CaPbHfZrO6 (Cm)

CaPbHfZrO6 was modelled from CaPbHf2O6 (Imm2; itself a constructed crystal) by replacing 50% of the Hf by Zr in an ordered pattern.

Method
Structure relaxed by HSE06 in our DFT code. Relaxed separately: r2SCAN (our DFT code) and the machine-learned potential SevenNet-l3i5.

Computing times, on virtual CPUs of a shared AMD EPYC server
Method | k-points | One run
HSE06 (our DFT code) | 4×4×4 | 1.9 min on 1 CPU
r2SCAN (our DFT code) | 6×6×6 | 2.2 min on 1 CPU
r2SCAN+rVV10 (our DFT code) | 6×6×6 | 51 s on 1 CPU
MS-B86bl (VASP) | 6×6×6 | not given
DD-PBE0+SOC (our DFT code) | 4×4×4 | 3.5 min on 4 CPUs
HSE06+BSE (VASP) | 6×6×6 | not given
SevenNet-l3i5 | n/a | under 1 s on 1 CPU
One run is the wall time to compute the 10-atom cell from scratch, at fixed geometry with those k-points, plus any analysis of its bands, orbitals and charges, which differs between methods. One run of DD-PBE0+SOC (our DFT code) leaves out the run for its permittivity. Semilocal runs correct the energies, forces and stresses of HSE06 (our DFT code) for a coarse k-mesh, and a single run's time leaves them out. The time of a method with +BSE in its name includes its semilocal bands and screening, but not the run whose gap it borrows.

Spin-orbit coupling is left out of the properties listed below, though the crystal holds Pb.

Structure
The crystal is monoclinic (Cm). Its primitive cell in JSON:
{"lattice_angstrom": [[-4.0356, -2.8764, -2.8989], [4.038, -2.8797, 2.8989], [-4.038, 2.8797, 2.8989]], "species": ["O", "O", "O", "O", "O", "O", "Ca", "Zr", "Hf", "Pb"], "fractional": [[0.5891, 0.5884, 0.0007], [0.898, 0.3984, 0.4996], [0.0193, 0.4562, 0.0444], [0.4134, 0.9771, 0.9563], [0.0193, 0.9749, 0.563], [0.4134, 0.4571, 0.4362], [0.0003, 0.0006, 0.9998], [0.2284, 0.4776, 0.7508], [0.7267, 0.4778, 0.2489], [0.4605, 0.9603, 0.5002]]}

Properties
Band gap (eV): HSE06 gives 4.45, r2SCAN gives 3.77
Formation energy (eV/atom): HSE06 gives −2.974, r2SCAN gives −3.158, SevenNet-l3i5 gives −2.896
Volume per atom (Å³): HSE06 gives 13.47, r2SCAN gives 13.50, SevenNet-l3i5 gives 13.86
Harmonic-mean electron mass (m_e): r2SCAN gives 0.554

In HSE06 the gap is indirect. Excitons were added by the Bethe-Salpeter equation (HSE06+BSE, in VASP), on PBEsol bands moved rigidly to the gap of HSE06. The equation's k-mesh and limited bands can put its refractive index 5% off, or 10% near the absorption edge. HSE06's gap is often 1 to 3 eV too narrow in a wide-gap crystal, and about 1 eV in a thin film, which puts the excitons too low by as much, and an index up to 15% too high. In HSE06+BSE, the mean refractive index at 589 nm is 2.43.

Stability
At 0 K, HSE06 finds it unstable, with imaginary vibration at the zone centre (down to 45i cm⁻¹).